Relaxed crystal structures

PtPo2 (P-3m1), relaxed in r2SCAN+D4:
{"group": "P-3m1", "cell": {"a": 4.169, "c": 5.542}, "sites": [["Pt", "1a", 0, 0, 0], ["Po", "2d", "1/3", "2/3", 0.2551]]}

BiPtI (P4/nmm), relaxed in r2SCAN+D4:
{"group": "P4/nmm", "origin": 2, "cell": {"a": 3.947, "c": 11.032}, "sites": [["Pt", "2a", 0.75, 0.25, 0], ["Bi", "2c", 0.25, 0.25, 0.1811], ["I", "2c", 0.25, 0.25, 0.6399]]}

BiPtBr (P4/nmm), relaxed in r2SCAN+D4:
{"group": "P4/nmm", "origin": 2, "cell": {"a": 3.916, "c": 9.957}, "sites": [["Pt", "2a", 0.75, 0.25, 0], ["Bi", "2c", 0.25, 0.25, 0.2016], ["Br", "2c", 0.25, 0.25, 0.6309]]}

BiPtI (P3m1), relaxed in r2SCAN+D4:
{"group": "P3m1", "cell": {"a": 4.033, "c": 6.102}, "sites": [["Pt", "1a", 0, 0, 0], ["Bi", "1b", "1/3", "2/3", 0.24], ["I", "1c", "2/3", "1/3", 0.7292]]}

BiPtI (P-3m1), no spin, relaxed in r2SCAN+D4:
{"group": "P-3m1", "cell": {"a": 4.032, "c": 12.359}, "sites": [["Pt", "2c", 0, 0, 0.2282], ["Bi", "2d", "1/3", "2/3", 0.1111], ["I", "2d", "1/3", "2/3", 0.6419]]}

IrPtB (P-3m1), relaxed in r2SCAN+D4:
{"group": "P-3m1", "cell": {"a": 2.815, "c": 10.616}, "sites": [["Ir", "2d", "2/3", "1/3", 0.1125], ["B", "2d", "1/3", "2/3", 0.2465], ["Pt", "2d", "2/3", "1/3", 0.3849]]}

Pt2GaRhTe2 (R3m), relaxed in r2SCAN+D4:
{"group": "R3m", "cell": {"a": 4.157, "c": 25.65}, "sites": [["Rh", "3a", 0, 0, 0], ["Te", "3a", 0, 0, 0.1053], ["Te", "3a", 0, 0, 0.8949], ["Pt", "3a", 0, 0, 0.7282], ["Pt", "3a", 0, 0, 0.6052], ["Ga", "3a", 0, 0, 0.3331]]}

RhPt2Bi3 (P3m1), relaxed in r2SCAN+D4:
{"group": "P3m1", "cell": {"a": 3.824, "c": 11.1}, "sites": [["Bi", "1a", 0, 0, 0], ["Rh", "1b", "1/3", "2/3", 0.139], ["Bi", "1c", "2/3", "1/3", 0.2975], ["Pt", "1b", "1/3", "2/3", 0.4406], ["Pt", "1c", "2/3", "1/3", 0.5899], ["Bi", "1b", "1/3", "2/3", 0.7313]]}

RhPt2Bi3 (P3m1), no spin, relaxed in r2SCAN+D4:
{"group": "P3m1", "cell": {"a": 4.14, "c": 9.404}, "sites": [["Bi", "1a", 0, 0, 0], ["Rh", "1b", "1/3", "2/3", 0.1426], ["Bi", "1c", "2/3", "1/3", 0.2994], ["Pt", "1b", "1/3", "2/3", 0.4481], ["Pt", "1a", 0, 0, 0.5818], ["Bi", "1c", "2/3", "1/3", 0.7132]]}

RhPt2Bi3 (P3m1), relaxed in r2SCAN+D4:
{"group": "P3m1", "cell": {"a": 4.14, "c": 9.404}, "sites": [["Bi", "1a", 0, 0, 0], ["Rh", "1b", "1/3", "2/3", 0.1426], ["Bi", "1c", "2/3", "1/3", 0.2994], ["Pt", "1b", "1/3", "2/3", 0.4481], ["Pt", "1a", 0, 0, 0.5818], ["Bi", "1c", "2/3", "1/3", 0.7132]]}
